Relaxed structures: Fm-3m YB12(110) on Fm-3m Al(110)

3 cells of YB12(110) on 11 of Al(110), with [1-1-2] along [3-3-2]; the film is strained by +1.7% and +1.7% in the plane and −0.3% along its normal. The learned potential PET-MAD placed the film on the substrate, for up to three pairs of terminations. DFT then relaxed up to 6 Å on each side of the interface, with the rest of the substrate held and the rest of the film rigid, and the same atoms of each slab alone.

The interface (99 Al, 144 B and 12 Y atoms), relaxed in r2SCAN+rVV10:
255
Lattice="-8.4381 -3.9777 0 5.6254 -11.9332 0 0 0 36" pbc="T T F"
Al -2.813 -11.933 6.517
Al 0 -11.933 6.517
Al 2.812 -11.933 6.517
Al -5.626 -7.955 6.517
Al -2.813 -7.955 6.517
Al 0 -7.955 6.517
Al 2.812 -7.955 6.517
Al -5.626 -3.977 6.517
Al -2.813 -3.977 6.517
Al 0 -3.977 6.517
Al 0 0.001 6.517
Al -1.407 -13.923 7.836
Al -4.22 -9.946 7.836
Al -1.407 -9.946 7.836
Al 1.406 -9.946 7.836
Al 4.218 -9.946 7.836
Al -7.033 -5.968 7.836
Al -4.22 -5.968 7.836
Al -1.407 -5.968 7.836
Al 1.406 -5.968 7.836
Al -4.22 -1.99 7.836
Al -1.407 -1.99 7.836
Al -2.812 -11.935 9.309
Al 0.001 -11.935 9.309
Al 2.814 -11.935 9.309
Al -5.624 -7.957 9.309
Al -2.812 -7.957 9.309
Al 0.001 -7.957 9.309
Al 2.814 -7.957 9.309
Al -5.624 -3.979 9.309
Al -2.812 -3.979 9.309
Al 0.001 -3.979 9.309
Al 0.001 -0.001 9.309
Al -1.405 -13.924 10.678
Al -4.218 -9.946 10.678
Al -1.405 -9.946 10.678
Al 1.407 -9.946 10.678
Al 4.22 -9.946 10.678
Al -7.031 -5.968 10.678
Al -4.218 -5.968 10.678
Al -1.405 -5.968 10.678
Al 1.407 -5.968 10.678
Al -4.218 -1.991 10.678
Al -1.405 -1.991 10.678
Al -2.813 -11.933 12.119
Al 0 -11.933 12.119
Al 2.813 -11.933 12.119
Al -5.625 -7.955 12.119
Al -2.813 -7.955 12.119
Al 0 -7.956 12.119
Al 2.813 -7.955 12.119
Al -5.625 -3.978 12.119
Al -2.813 -3.978 12.119
Al 0 -3.978 12.119
Al 0 0 12.119
Al -4.266 -9.966 13.432
Al 1.435 -13.885 13.493
Al 4.257 -9.954 13.501
Al -1.429 -9.916 13.508
Al -1.4 -2.019 13.528
Al -1.397 -13.921 13.551
Al 1.426 -9.886 13.603
Al -7.043 -6.025 13.627
Al 1.372 -5.996 13.569
Al -4.239 -5.926 13.599
Al -1.42 -5.933 13.63
Al -2.733 -11.966 14.883
Al 0.019 -11.857 14.866
Al -5.636 -7.964 14.922
Al -5.629 -3.909 14.904
Al 0.045 -0.104 14.915
Al -0.071 -8.025 15.02
Al -2.893 -7.929 14.959
Al -2.865 -3.885 15.005
Al 2.893 -11.662 15.138
Al 0.078 -4.106 15.308
Al 3.084 -8.636 15.498
Al -4.138 -10.051 16.039
Al 1.435 -13.679 16.212
Al 1.698 -6.517 16.258
Al -1.412 -1.954 16.262
Al -1.604 -9.871 16.393
Al -1.918 -5.937 16.387
Al -2.473 -14.046 16.582
Al -4.585 -5.748 16.687
Al 1.051 -10.072 16.818
Al -0.754 -12.204 17.448
Al -5.917 -3.223 17.43
Al -5.665 -8.382 17.528
Al 3.669 -10.308 17.608
Al -0.425 -7.887 17.775
Al 0.63 -2.638 17.767
Al 0.025 -5.278 17.926
Al -4.529 -11.512 18.163
Al 3.004 -12.867 18.334
B 0.915 -13.42 18.537
B 1.176 -11.568 18.556
B 1.733 -8.002 18.599
B -5.644 -6.558 18.571
B 2.077 -6.267 18.567
B -5.29 -4.9 18.631
Al -0.084 -0.094 18.89
Al -2.683 -8.864 19.011
Al -1.783 -3.773 19.166
B 2.861 -9.121 19.348
B 2.549 -10.907 19.407
B -4.954 -9.529 19.398
B -4.578 -7.722 19.385
B 0.686 -6.864 19.435
B -6.79 -5.521 19.427
B -3.916 -4.289 19.421
B -0.095 -12.281 19.481
B -3.645 -2.549 19.472
Al -2.115 -11.932 19.969
B -4.177 -12.441 20.221
B -3.889 -10.643 20.231
B 3.701 -12.027 20.289
Y 0.35 -9.584 20.308
B -3.198 -7.108 20.252
B -2.877 -5.383 20.302
B -2.262 -1.852 20.333
Y 1.256 -4.261 20.408
Y -6.15 -2.963 20.384
B -3.019 -13.57 21.085
B 5.175 -11.338 21.06
B -2.379 -9.985 21.09
B -2.097 -8.254 21.098
B 0.659 -6.912 21.131
B -6.818 -5.607 21.129
B -0.173 -12.248 21.179
B 2.575 -10.903 21.187
B -4.996 -9.575 21.215
B 2.872 -9.117 21.179
B -4.656 -7.805 21.2
B -1.457 -4.704 21.173
B -4.021 -4.261 21.237
B -1.157 -2.975 21.179
B -3.688 -2.491 21.273
B -1.661 -12.913 22.02
B 1.217 -11.545 22.045
B -1.34 -11.096 22.016
B 4.004 -10.237 22.035
B 1.799 -8.04 22.021
B -0.741 -7.602 21.983
B 2.097 -6.271 22.037
B -0.42 -5.801 22.031
B -5.401 -4.921 22.032
B -7.892 -4.467 22.012
B 0.207 -2.282 22.008
B 0.906 -13.339 22.092
B -3.549 -8.938 22.062
B -5.692 -6.707 22.051
B -2.607 -3.631 22.12
Y -3.044 -6.273 22.848
B -0.554 -14.01 22.911
Y 3.533 -12.894 22.87
Y -4.016 -11.558 22.881
B 0.083 -10.428 22.882
B 0.376 -8.706 22.881
B 1.007 -5.137 22.905
B -6.489 -3.802 22.916
B 1.314 -3.398 22.904
B -1.662 -12.881 23.802
B 1.167 -11.555 23.817
B -1.327 -11.1 23.819
B 3.975 -10.249 23.768
B -3.535 -8.922 23.78
B 1.78 -8.044 23.823
B -0.726 -7.58 23.778
B -5.722 -6.722 23.839
B 2.094 -6.25 23.825
B -0.391 -5.8 23.825
B -5.399 -4.93 23.819
B -7.894 -4.476 23.818
B -2.599 -3.619 23.807
B 0.222 -2.278 23.798
B 0.839 -13.348 23.857
B -3.032 -13.545 24.623
B -2.095 -8.241 24.623
B -1.157 -2.937 24.623
B -0.236 -12.233 24.709
B 5.118 -11.335 24.679
B 2.524 -10.899 24.673
B -2.383 -10.009 24.679
B -4.976 -9.573 24.673
B 2.827 -9.131 24.697
B -4.674 -7.805 24.697
B 0.701 -6.929 24.709
B -6.799 -5.603 24.709
B -1.445 -4.705 24.679
B -4.039 -4.269 24.673
B -3.736 -2.501 24.697
Y -0.711 -14.883 25.525
B -4.15 -12.426 25.455
B 3.655 -12.028 25.461
B -3.846 -10.702 25.461
Y 0.227 -9.579 25.525
B -3.212 -7.122 25.455
B -2.908 -5.398 25.461
Y 1.164 -4.275 25.525
B -2.275 -1.818 25.455
B -3.111 -13.564 26.386
B -2.173 -8.26 26.386
B -1.236 -2.957 26.386
B -0.265 -12.252 26.45
B 4.981 -11.386 26.459
B 2.631 -10.911 26.476
B -2.519 -10.06 26.459
B -4.87 -9.585 26.476
B 2.978 -9.086 26.51
B -4.522 -7.76 26.51
B 0.673 -6.949 26.45
B -6.828 -5.623 26.45
B -1.582 -4.757 26.459
B -3.932 -4.281 26.476
B -3.584 -2.456 26.51
B -1.756 -12.899 27.178
B -0.818 -7.596 27.178
B 0.119 -2.292 27.178
B 0.988 -13.269 27.343
B 1.248 -11.572 27.308
B -1.465 -11.187 27.316
B 1.926 -7.966 27.343
B -5.575 -6.64 27.343
B 2.186 -6.268 27.308
B -0.527 -5.883 27.316
B -5.315 -4.942 27.308
B -8.028 -4.557 27.316
B 3.984 -10.231 27.389
B -3.517 -8.905 27.389
B -2.579 -3.601 27.389
B -0.508 -13.891 27.902
B 0.429 -8.588 27.902
B 1.367 -3.284 27.902
B 0.123 -10.425 27.969
B 1.06 -5.121 27.969
B -6.44 -3.795 27.969
Y 3.554 -12.843 28.192
Y -3.947 -11.518 28.192
Y -3.009 -6.214 28.192
B -1.483 -12.614 28.908
B -0.545 -7.311 28.908
B 0.393 -2.007 28.908
B 4.322 -10.269 29.05
B -3.178 -8.943 29.05
B -2.24 -3.639 29.05
B -1.009 -11.052 29.13
B -0.071 -5.748 29.13
B -7.572 -4.422 29.13
B -2.747 -13.5 29.404
B -1.809 -8.196 29.404
B -0.871 -2.893 29.404
B -2.929 -15.157 29.588
B -1.992 -9.853 29.588
B -1.054 -4.549 29.588

The strained slab of Fm-3m YB12(110) alone (144 B and 12 Y atoms), relaxed in r2SCAN+rVV10:
156
Lattice="-8.4381 -3.9777 0 5.6254 -11.9332 0 0 0 24" pbc="T T F"
B 1.502 -12.575 6.631
B 1.903 -8.134 6.816
B -5.296 -6.603 6.861
B -5.13 -4.934 6.868
B 3.052 -12.822 6.951
B 2.679 -11.204 7.191
B 3.349 -7.373 7.202
B -3.413 -2.312 7.154
B -5.008 -9.642 7.308
B 2.755 -9.479 7.298
B -4.59 -8.007 7.259
B 1.808 -6.629 7.28
B -3.911 -3.922 7.297
B 0.207 -12.328 7.438
B -6.487 -5.615 7.361
B -4.225 -12.607 8.124
B -3.84 -10.71 8.077
Y 0.221 -9.662 8.149
Y 1.216 -4.138 8.107
B 3.804 -12.039 8.217
Y -6.359 -3.007 8.164
B -2.127 -1.871 8.224
B -3.222 -7.187 8.32
B -2.891 -5.306 8.325
B -2.018 -8.319 8.848
B -3.061 -13.577 8.933
B 0.931 -6.766 8.925
B -1.405 -4.693 8.915
B -0.315 -12.209 8.968
B 5.108 -11.328 9.029
B 2.525 -10.916 9.031
B -2.493 -10.034 8.953
B -6.843 -5.579 9.011
B -1.128 -2.987 9.019
B -3.747 -2.558 8.973
B 2.772 -9.193 9.082
B -4.709 -7.782 9.107
B -4.106 -4.257 9.064
B -4.863 -9.553 9.164
B -0.557 -7.633 9.685
B 0.822 -13.378 9.828
B -1.691 -12.937 9.814
B -0.362 -5.802 9.767
B 1.167 -11.589 9.865
B -1.41 -11.107 9.864
B 3.95 -10.237 9.944
B -3.461 -8.743 9.905
B 1.742 -8.053 9.866
B -5.742 -6.683 9.924
B -5.442 -4.915 9.908
B -7.912 -4.464 9.895
B -2.614 -3.72 9.887
B 0.213 -2.304 9.879
B 2.239 -6.279 9.989
B -0.575 -14.03 10.747
Y 3.519 -12.893 10.719
Y -3.982 -11.626 10.719
B 0.057 -10.448 10.727
Y -3.066 -6.242 10.742
B 1.031 -5.152 10.706
B 0.369 -8.731 10.758
B -6.505 -3.806 10.784
B 1.311 -3.411 10.759
B -1.661 -12.886 11.619
B 3.96 -10.233 11.636
B -3.513 -8.848 11.626
B -0.721 -7.563 11.569
B -0.388 -5.801 11.614
B -2.602 -3.651 11.616
B 0.841 -13.346 11.652
B 1.152 -11.552 11.659
B -1.337 -11.109 11.657
B 1.783 -8.032 11.666
B -5.739 -6.721 11.7
B 2.099 -6.245 11.709
B -5.404 -4.937 11.678
B -7.901 -4.483 11.68
B 0.218 -2.281 11.653
B -3.033 -13.54 12.467
B 5.117 -11.33 12.522
B 2.524 -10.894 12.517
B -2.383 -10.004 12.522
B -4.977 -9.568 12.517
B 2.827 -9.126 12.54
B -2.095 -8.237 12.467
B -4.674 -7.8 12.54
B -1.446 -4.701 12.522
B -4.039 -4.265 12.517
B -1.158 -2.933 12.467
B -3.736 -2.496 12.54
B -0.237 -12.228 12.553
B 0.701 -6.925 12.553
B -6.8 -5.599 12.553
B -4.15 -12.421 13.299
B 3.655 -12.023 13.305
B -3.846 -10.697 13.305
B -3.212 -7.117 13.299
B -2.908 -5.394 13.305
B -2.275 -1.814 13.299
Y -0.711 -14.878 13.369
Y 0.226 -9.574 13.369
Y 1.164 -4.271 13.369
B -3.111 -13.559 14.229
B -2.174 -8.256 14.229
B -1.236 -2.952 14.229
B -0.265 -12.248 14.294
B 4.981 -11.382 14.303
B 2.63 -10.906 14.32
B -2.519 -10.056 14.303
B -4.87 -9.58 14.32
B 0.672 -6.944 14.294
B -6.828 -5.618 14.294
B -1.582 -4.752 14.303
B -3.933 -4.277 14.32
B 2.978 -9.081 14.354
B -4.522 -7.755 14.354
B -3.585 -2.452 14.354
B -1.756 -12.895 15.021
B -0.818 -7.591 15.021
B 0.119 -2.287 15.021
B 0.988 -13.265 15.186
B 1.248 -11.567 15.152
B -1.465 -11.182 15.16
B 3.983 -10.226 15.232
B -3.517 -8.9 15.232
B 1.926 -7.961 15.186
B -5.575 -6.635 15.186
B 2.185 -6.264 15.152
B -0.528 -5.878 15.16
B -5.315 -4.938 15.152
B -8.028 -4.553 15.16
B -2.579 -3.597 15.232
B -0.509 -13.887 15.746
B 0.429 -8.583 15.746
B 1.366 -3.28 15.746
B 0.123 -10.42 15.813
B 1.06 -5.117 15.813
B -6.44 -3.791 15.813
Y 3.554 -12.839 16.035
Y -3.947 -11.513 16.035
Y -3.009 -6.209 16.035
B -1.483 -12.61 16.751
B -0.545 -7.306 16.751
B 0.392 -2.003 16.751
B 4.322 -10.264 16.893
B -3.178 -8.938 16.893
B -2.241 -3.635 16.893
B -1.009 -11.047 16.973
B -0.071 -5.744 16.973
B -7.572 -4.418 16.973
B -2.747 -13.496 17.248
B -1.809 -8.192 17.248
B -0.872 -2.888 17.248
B -2.93 -15.152 17.432
B -1.992 -9.848 17.432
B -1.055 -4.545 17.432

The interface (99 Al, 144 B and 12 Y atoms), relaxed in r2SCAN+rVV10:
255
Lattice="-8.4381 -3.9777 0 5.6254 -11.9332 0 0 0 35.84" pbc="T T F"
Al -2.813 -11.933 6.835
Al 0 -11.933 6.835
Al 2.812 -11.933 6.835
Al -5.626 -7.955 6.835
Al -2.813 -7.955 6.835
Al 0 -7.955 6.835
Al 2.812 -7.955 6.835
Al -5.626 -3.977 6.835
Al -2.813 -3.977 6.835
Al 0 -3.977 6.835
Al 0 0.001 6.835
Al -1.407 -13.923 8.154
Al -4.22 -9.946 8.154
Al -1.407 -9.946 8.154
Al 1.406 -9.946 8.154
Al 4.218 -9.946 8.154
Al -7.033 -5.968 8.154
Al -4.22 -5.968 8.154
Al -1.407 -5.968 8.154
Al 1.406 -5.968 8.154
Al -4.22 -1.99 8.154
Al -1.407 -1.99 8.154
Al -2.812 -11.935 9.627
Al 0.001 -11.935 9.627
Al 2.814 -11.935 9.627
Al -5.624 -7.957 9.627
Al -2.812 -7.957 9.627
Al 0.001 -7.957 9.627
Al 2.814 -7.957 9.627
Al -5.624 -3.979 9.627
Al -2.812 -3.979 9.627
Al 0.001 -3.979 9.627
Al 0.001 -0.001 9.627
Al -1.405 -13.924 10.996
Al -4.218 -9.946 10.996
Al -1.405 -9.946 10.996
Al 1.407 -9.946 10.996
Al 4.22 -9.946 10.996
Al -7.031 -5.968 10.996
Al -4.218 -5.968 10.996
Al -1.405 -5.968 10.996
Al 1.407 -5.968 10.996
Al -4.218 -1.991 10.996
Al -1.405 -1.991 10.996
Al -2.813 -11.933 12.437
Al 0 -11.933 12.437
Al 2.813 -11.933 12.437
Al -5.625 -7.955 12.437
Al -2.813 -7.955 12.437
Al 0 -7.956 12.437
Al 2.813 -7.955 12.437
Al -5.625 -3.978 12.437
Al -2.813 -3.978 12.437
Al 0 -3.978 12.437
Al 0 0 12.437
Al -4.196 -9.934 13.746
Al -1.37 -13.875 13.832
Al -1.429 -9.983 13.841
Al -7.052 -5.961 13.82
Al -4.21 -6 13.835
Al 1.359 -6 13.798
Al -1.421 -1.98 13.836
Al 1.396 -13.856 13.897
Al 1.402 -9.942 13.878
Al 4.288 -9.928 13.851
Al -1.424 -6.022 13.879
Al 2.878 -7.92 15.127
Al -5.722 -7.954 15.197
Al -5.577 -4.028 15.223
Al -0.074 -4.025 15.243
Al 2.868 -11.837 15.318
Al -8.353 -4.026 15.266
Al -2.843 -3.946 15.274
Al -2.76 -11.913 15.37
Al -2.861 -8.033 15.356
Al -0.19 -8.228 15.457
Al 0.006 -11.618 15.6
Al -4.417 -9.883 16.43
Al 1.052 -6.191 16.495
Al -1.126 -14.019 16.57
Al -1.353 -1.989 16.606
Al 1.512 -13.716 16.733
Al 4.5 -10.08 16.72
Al -7.029 -6.137 16.692
Al -4.316 -6 16.663
Al -1.628 -5.941 16.718
Al 1.868 -9.618 16.77
Al -2.055 -10.342 17.561
Al -5.56 -4.168 18.12
Al -4.45 -11.856 18.211
Al -8.214 -4.248 18.175
Al -0.036 -4.01 18.16
Al -2.875 -3.737 18.151
Al 0.458 -11.01 18.305
Al -3.556 -7.926 18.33
Al 3.087 -12.084 18.36
Al -0.964 -7.942 18.388
Al 2.449 -5.568 18.441
Al -2.233 -13.122 18.623
B -2.787 -11.181 19.611
B -2.47 -9.406 19.639
Y -5.992 -6.909 19.726
B -1.571 -4.257 19.734
Y 0.613 -13.638 19.757
B 4.924 -10.735 19.759
Y 1.56 -8.334 19.809
B -1.913 -6.016 19.765
B -0.99 -0.57 19.873
B 1.016 -10.967 20.438
B 3.804 -9.603 20.436
B -0.673 -7.056 20.43
B -3.421 -6.585 20.386
B -5.497 -4.281 20.397
B -0.109 -3.457 20.404
B -2.735 -3.02 20.403
B 0.211 -1.708 20.392
B -2.503 -1.251 20.404
B -2 -14.049 20.546
B -1.704 -12.308 20.539
B -4.312 -11.844 20.464
B -1.043 -8.767 20.495
B -3.659 -8.32 20.488
B 2.047 -5.607 20.507
B -1.269 -2.277 21.245
B 2.099 -12.084 21.314
B -0.329 -11.653 21.349
B 2.429 -10.277 21.301
B -0.009 -9.851 21.344
B -2.185 -7.552 21.301
B 3.083 -6.772 21.34
B 0.662 -6.344 21.301
B -4.465 -5.451 21.253
B -6.855 -5.022 21.281
B 0.921 -4.524 21.331
B -4.087 -3.663 21.307
B -6.571 -3.222 21.335
B -3.186 -12.966 21.39
B -4.994 -8.965 21.365
Y 4.806 -11.589 22.249
Y -2.685 -10.308 22.166
Y -1.732 -4.974 22.213
B 0.746 -12.757 22.285
B 1.38 -9.172 22.293
B -6.111 -7.847 22.26
B 1.704 -7.44 22.288
B -5.814 -6.122 22.264
B -5.168 -2.547 22.274
B -2.196 -7.582 23.039
B -1.271 -2.302 23.01
B -3.167 -12.942 23.085
B 2.172 -12.064 23.124
B -0.359 -11.619 23.136
B 2.498 -10.291 23.118
B -0.063 -9.837 23.131
B -4.981 -8.948 23.14
B 3.128 -6.747 23.132
B 0.589 -6.298 23.107
B -4.379 -5.428 23.086
B -6.918 -4.974 23.097
B 0.886 -4.518 23.124
B -4.046 -3.659 23.113
B -6.605 -3.202 23.129
B -1.729 -12.259 23.937
B -4.26 -11.807 23.945
B -1.127 -8.747 23.94
B -3.608 -8.299 23.944
B -0.772 -6.95 23.933
B -3.324 -6.496 23.924
B -0.181 -3.438 23.938
B -2.675 -3.008 23.934
B 0.148 -1.641 23.916
B -2.384 -1.205 23.928
B -2.04 -14.055 23.96
B 1.066 -10.937 24.026
B 3.858 -9.634 23.962
B 2.017 -5.611 24.021
B -5.484 -4.299 24.012
Y 0.599 -13.615 24.856
B -2.837 -11.167 24.858
B 4.974 -10.76 24.857
B -2.526 -9.434 24.857
Y 1.536 -8.311 24.856
Y -5.964 -6.985 24.856
B -1.9 -5.864 24.858
B -1.589 -4.13 24.857
B -0.962 -0.56 24.858
B -2.067 -14.059 25.743
B -1.663 -12.29 25.709
B -4.321 -11.818 25.713
B 1.079 -10.898 25.746
B 3.891 -9.64 25.741
B -1.129 -8.755 25.743
B -3.61 -8.314 25.741
B -0.726 -6.986 25.709
B -3.384 -6.514 25.713
B 2.017 -5.595 25.746
B -5.484 -4.269 25.746
B -0.192 -3.451 25.743
B -2.672 -3.011 25.741
B 0.212 -1.683 25.709
B -2.446 -1.21 25.713
B -3.125 -12.802 26.513
B -2.187 -7.498 26.513
B -1.25 -2.195 26.513
B 2.135 -12.091 26.603
B -0.32 -11.662 26.6
B 2.562 -10.34 26.602
B -0.118 -9.867 26.602
B -4.938 -9.014 26.602
B 3.072 -6.788 26.603
B 0.618 -6.359 26.6
B -4.428 -5.462 26.603
B -6.883 -5.033 26.6
B 0.82 -4.563 26.602
B -4.001 -3.711 26.602
B -6.681 -3.237 26.602
Y 4.821 -11.627 27.415
Y -2.679 -10.301 27.415
Y -1.742 -4.997 27.415
B 0.736 -12.844 27.48
B 1.673 -7.54 27.48
B -5.827 -6.214 27.48
B 1.368 -9.273 27.611
B -6.133 -7.947 27.611
B -5.195 -2.643 27.611
B -3.1 -12.66 28.249
B -2.162 -7.357 28.249
B -1.225 -2.053 28.249
B -1.18 -15.094 28.425
B 2.709 -10.309 28.427
B -0.243 -9.79 28.425
B -4.792 -8.983 28.427
B 0.695 -4.486 28.425
B -3.854 -3.679 28.427
B 1.933 -12.096 28.522
B -0.136 -11.729 28.521
B 2.871 -6.793 28.522
B 0.802 -6.426 28.521
B -4.63 -5.467 28.522
B -6.699 -5.1 28.521
B -1.515 -12.583 28.947
B -4.568 -12.048 28.936
B 1.149 -10.533 28.928
B -0.577 -7.279 28.947
B -3.63 -6.744 28.936
B 2.086 -5.23 28.928
B -5.414 -3.904 28.928
B 0.36 -1.975 28.947
B -2.693 -1.44 28.936
B -2.422 -13.997 29.107
B 4.251 -9.711 29.102
B -1.484 -8.694 29.107
B -3.25 -8.385 29.102
B -0.546 -3.39 29.107
B -2.312 -3.081 29.102

The strained slab of Fm-3m YB12(110) alone (144 B and 12 Y atoms), relaxed in r2SCAN+rVV10:
156
Lattice="-8.4381 -3.9777 0 5.6254 -11.9332 0 0 0 22.4" pbc="T T F"
Y 0.558 -13.744 6.403
Y 1.495 -8.442 6.404
Y -6.005 -7.116 6.403
B 4.853 -11.047 6.639
B -2.649 -9.721 6.639
B -1.712 -4.42 6.639
B -2.871 -11.357 6.73
B -1.934 -6.054 6.729
B -0.996 -0.75 6.729
B -1.642 -12.468 7.113
B -4.44 -11.958 7.134
B -0.705 -7.165 7.113
B -3.502 -6.655 7.133
B 0.233 -1.861 7.113
B -2.563 -1.351 7.134
B 1.09 -10.724 7.236
B 3.991 -9.687 7.213
B -3.512 -8.361 7.213
B 2.027 -5.42 7.236
B -5.472 -4.092 7.236
B -2.569 -3.057 7.214
B -2.22 -14.069 7.257
B -1.281 -8.767 7.257
B -0.347 -3.461 7.258
B 1.945 -12.13 7.942
B -0.188 -11.761 7.938
B 2.88 -6.826 7.942
B 0.749 -6.457 7.937
B -4.62 -5.5 7.941
B -6.75 -5.131 7.937
B -3.126 -12.711 8.061
B 2.565 -10.404 8.088
B -0.184 -9.922 8.1
B -4.937 -9.078 8.089
B -2.189 -7.409 8.061
B 0.752 -4.619 8.1
B -3.997 -3.775 8.089
B -6.748 -3.292 8.1
B -1.25 -2.103 8.062
B 1.347 -9.289 8.896
B -6.154 -7.963 8.896
B -5.215 -2.659 8.895
B 0.716 -12.856 8.976
B 1.653 -7.552 8.976
B -5.847 -6.226 8.976
Y 4.798 -11.634 9.104
Y -2.702 -10.308 9.104
Y -1.765 -5.005 9.105
B -3.154 -12.861 9.815
B 2.131 -12.102 9.817
B -0.357 -11.659 9.805
B -2.217 -7.559 9.815
B 3.068 -6.798 9.816
B 0.58 -6.355 9.805
B -4.432 -5.472 9.816
B -6.92 -5.029 9.805
B -1.278 -2.254 9.816
B 2.512 -10.327 9.862
B -0.099 -9.866 9.871
B -4.989 -9.001 9.862
B 0.838 -4.562 9.871
B -4.05 -3.697 9.862
B -6.663 -3.236 9.871
B -2.076 -14.06 10.705
B -1.708 -12.282 10.687
B -4.315 -11.822 10.695
B 1.058 -10.928 10.749
B 3.868 -9.641 10.7
B -1.139 -8.757 10.705
B -3.633 -8.316 10.7
B -0.771 -6.978 10.687
B -3.377 -6.519 10.695
B 1.995 -5.624 10.749
B -5.504 -4.298 10.749
B -0.201 -3.453 10.705
B -2.695 -3.012 10.7
B 0.168 -1.674 10.687
B -2.44 -1.215 10.695
Y 0.578 -13.639 11.611
B -2.857 -11.191 11.612
B 4.954 -10.784 11.611
B -2.546 -9.458 11.611
Y 1.516 -8.335 11.611
Y -5.984 -7.01 11.611
B -1.92 -5.888 11.612
B -1.609 -4.154 11.611
B -0.982 -0.584 11.612
B -2.087 -14.083 12.497
B -1.683 -12.314 12.463
B -4.342 -11.842 12.467
B 1.059 -10.922 12.5
B 3.87 -9.664 12.496
B -1.15 -8.779 12.497
B -3.63 -8.338 12.496
B -0.746 -7.011 12.463
B -3.404 -6.538 12.467
B 1.997 -5.619 12.5
B -5.504 -4.293 12.5
B -0.212 -3.475 12.497
B -2.692 -3.035 12.496
B 0.192 -1.707 12.463
B -2.466 -1.235 12.467
B -3.145 -12.826 13.267
B -2.208 -7.523 13.267
B -1.27 -2.219 13.267
B 2.115 -12.115 13.357
B -0.34 -11.686 13.355
B 2.542 -10.364 13.356
B -0.138 -9.891 13.357
B -4.959 -9.039 13.356
B 3.052 -6.812 13.357
B 0.597 -6.383 13.355
B -4.448 -5.486 13.357
B -6.903 -5.057 13.355
B 0.799 -4.588 13.357
B -4.021 -3.735 13.356
B -6.701 -3.262 13.357
B 0.716 -12.868 14.235
Y 4.801 -11.651 14.17
Y -2.7 -10.325 14.17
B 1.653 -7.564 14.235
B -5.847 -6.238 14.235
Y -1.762 -5.021 14.17
B 1.347 -9.297 14.366
B -6.153 -7.971 14.366
B -5.216 -2.667 14.366
B -3.12 -12.684 15.003
B -2.183 -7.381 15.003
B -1.245 -2.077 15.003
B -1.201 -15.118 15.179
B 2.689 -10.333 15.181
B -0.263 -9.814 15.179
B -4.812 -9.007 15.181
B 0.675 -4.51 15.179
B -3.874 -3.704 15.181
B 1.913 -12.12 15.276
B -0.156 -11.753 15.275
B 2.85 -6.817 15.276
B 0.781 -6.45 15.275
B -4.65 -5.491 15.276
B -6.719 -5.124 15.275
B -1.535 -12.607 15.701
B -4.588 -12.072 15.69
B 1.128 -10.558 15.682
B -0.597 -7.303 15.701
B -3.651 -6.768 15.69
B 2.066 -5.254 15.682
B -5.435 -3.928 15.682
B 0.34 -1.999 15.701
B -2.713 -1.465 15.69
B -2.442 -14.021 15.861
B 4.231 -9.735 15.856
B -1.504 -8.718 15.861
B -3.27 -8.409 15.856
B -0.567 -3.414 15.861
B -2.332 -3.105 15.856
